Relaxed surfaces of Th2MnN3 (Immm)

Miller indices refer to the conventional cell with roughly a = 3.8 Å, b = 3.5 Å, c = 12.8 Å. A slab's termination, or an adsorbate's site, needn't be the most stable one. Unless it was free, the lattice is the bulk crystal's, which may come from another functional.

A (001) slab (4 Mn, 12 N and 8 Th atoms), relaxed in r2SCAN:
24
Lattice="3.5611 0 0 0 7.6095 0 0 0 26.1855" pbc="T T F"
N 0 3.802 7.847
N 0 7.607 7.847
Th 1.781 1.899 8.057
Th 1.781 5.704 8.057
N 0 1.9 9.856
Mn 0 3.803 9.891
N 0 5.705 9.856
Mn 0 7.608 9.891
Th 1.781 1.904 11.757
Th 1.781 5.709 11.757
N 0 3.803 11.997
N 0 7.608 11.997
N 1.781 1.91 14.188
N 1.781 5.715 14.188
Th 0 0.005 14.428
Th 0 3.809 14.428
N 1.781 0.008 16.33
Mn 1.781 1.91 16.294
N 1.781 3.813 16.33
Mn 1.781 5.715 16.294
Th 0 0.01 18.129
Th 0 3.815 18.129
N 1.781 1.911 18.338
N 1.781 5.716 18.338

A (013) slab (8 Mn, 24 N and 16 Th atoms), relaxed in r2SCAN:
48
Lattice="7.6095 0 0 -1.8962 8.3288 0 0 0 26.6037" pbc="T T F"
N 1.903 0.056 8.309
N 5.707 0.056 8.309
Th 0 1.156 8.965
Th 3.805 1.156 8.965
N 0.005 3.842 9.159
N 3.81 3.842 9.159
Mn 1.907 3.83 9.259
Mn 5.712 3.83 9.259
Th 0.005 6.33 9.316
Th 3.81 6.33 9.316
N 1.909 7.681 10.62
N 5.714 7.681 10.62
N 1.908 2.123 10.703
N 5.713 2.123 10.703
Th 0.004 3.45 11.739
Th 3.809 3.45 11.739
N 0.006 6.003 11.845
N 3.811 6.003 11.845
Mn 1.908 6.005 11.878
Mn 5.713 6.005 11.878
Th 1.905 0.248 12.126
Th 5.71 0.248 12.126
N 1.909 4.472 13.253
N 5.714 4.472 13.253
N -0.001 1.573 13.35
N 3.804 1.573 13.35
Th 0.004 5.797 14.477
Th 3.809 5.797 14.477
Mn 0.001 0.04 14.725
Mn 3.805 0.04 14.725
N 1.903 0.042 14.759
N 5.708 0.042 14.759
Th 1.904 2.596 14.865
Th 5.709 2.596 14.865
N 0.001 3.922 15.9
N 3.805 3.922 15.9
N 1.908 6.693 15.984
N 5.713 6.693 15.984
Mn 0.001 2.215 17.345
Mn 3.806 2.215 17.345
Th 0.007 8.044 17.288
Th 3.812 8.044 17.288
N 1.904 2.203 17.444
N 5.709 2.203 17.444
Th 1.908 4.889 17.639
Th 5.713 4.889 17.639
N 0.006 5.989 18.294
N 3.811 5.989 18.294

A (110) slab (8 Mn, 24 N and 16 Th atoms, net moment 0.2 μB), relaxed in r2SCAN:
48
Lattice="6.8995 0 0 -2.9702 9.6535 0 0 0 26.0198" pbc="T T F"
N 0.38 0.955 8.155
Th 5.283 0.887 9.137
Mn 1.01 2.484 9.113
Mn 2.966 7.273 9.103
Th -1.178 9.175 9.117
Th 3.776 4.257 9.192
Th 0.26 5.714 9.172
N 4.888 6.447 9.169
N 1.042 8.013 9.161
N 2.944 1.735 9.253
N -0.948 3.309 9.261
N 1.565 3.876 10.345
N 3.552 8.708 10.402
N 4.023 4.361 11.625
N 0.158 5.942 11.601
Mn 0.131 0.31 11.736
N 5.095 1.119 11.68
Th 2.822 2.028 11.744
Th -0.595 3.425 11.742
Mn 2.088 5.15 11.665
Th -2.115 6.881 11.706
Th 1.36 8.27 11.703
N -0.9 9.2 11.666
N 0.655 1.603 13.049
N 2.609 6.438 12.971
Th 5.379 1.16 14.313
Th 3.859 4.616 14.278
Th 0.442 6.013 14.275
N -1.831 6.922 14.34
Mn 3.133 7.731 14.284
Th -1.066 9.424 14.317
N 3.106 2.099 14.419
Mn 1.176 2.891 14.354
N -0.759 3.68 14.395
N 1.194 8.495 14.354
N 3.641 8.986 15.617
N 1.699 4.165 15.675
Th 3.003 2.327 16.848
Th -0.512 3.784 16.828
N 4.211 4.732 16.758
N 0.32 6.306 16.767
N 2.222 0.028 16.859
Mn 0.298 0.768 16.917
N 5.275 1.594 16.851
Mn 2.254 5.557 16.907
Th -2.019 7.154 16.883
Th 1.472 8.519 16.903
N 2.883 7.086 17.865

A (015) slab (10 Mn, 30 N and 20 Th atoms), relaxed in r2SCAN:
60
Lattice="7.6095 0 0 -1.8962 10.9588 0 0 0 24.8693" pbc="T T F"
Th 0.004 4.834 7.892
Th 3.809 4.834 7.892
N 0.004 2.51 8.23
N 3.809 2.51 8.23
Mn 1.907 2.412 8.33
Mn 5.712 2.412 8.33
N 0.007 9.504 8.337
N 3.812 9.504 8.337
N 1.907 6.275 8.704
N 5.712 6.275 8.704
Th 1.909 10.695 8.706
Th 5.714 10.695 8.706
Th 0.006 7.75 9.802
Th 3.811 7.75 9.802
N 1.906 1.095 10.112
N 5.711 1.095 10.112
N 0.005 5.116 10.306
N 3.81 5.116 10.306
Mn 1.907 5.153 10.356
Mn 5.712 5.153 10.356
N 1.909 9.296 10.722
N 5.714 9.296 10.722
Th 0.004 2.622 10.837
Th 3.809 2.622 10.837
Th 0.009 10.567 11.989
Th 3.813 10.567 11.989
N 1.909 3.966 12.056
N 5.713 3.966 12.056
N 0.006 8.066 12.435
Mn 1.909 8.066 12.435
N 3.811 8.066 12.435
Mn 5.713 8.066 12.435
N 0 1.207 12.813
N 3.805 1.207 12.813
Th 0.004 5.564 12.88
Th 3.808 5.564 12.88
Th 1.905 2.551 14.032
Th 5.709 2.551 14.032
N 1.908 6.835 14.147
N 5.713 6.835 14.147
Mn 0.001 0.02 14.513
Mn 3.806 0.02 14.513
N 1.904 0.057 14.564
N 5.708 0.057 14.564
N 0.002 4.077 14.758
N 3.807 4.077 14.758
Th 0.006 8.381 15.067
Th 3.811 8.381 15.067
Th 1.908 5.436 16.163
Th 5.713 5.436 16.163
N 1.91 9.857 16.165
N 5.715 9.857 16.165
Mn 0.002 2.761 16.539
Mn 3.807 2.761 16.539
N 0.005 6.627 16.532
N 3.81 6.627 16.532
N 1.904 2.663 16.64
N 5.709 2.663 16.64
Th 1.904 0.339 16.977
Th 5.709 0.339 16.977
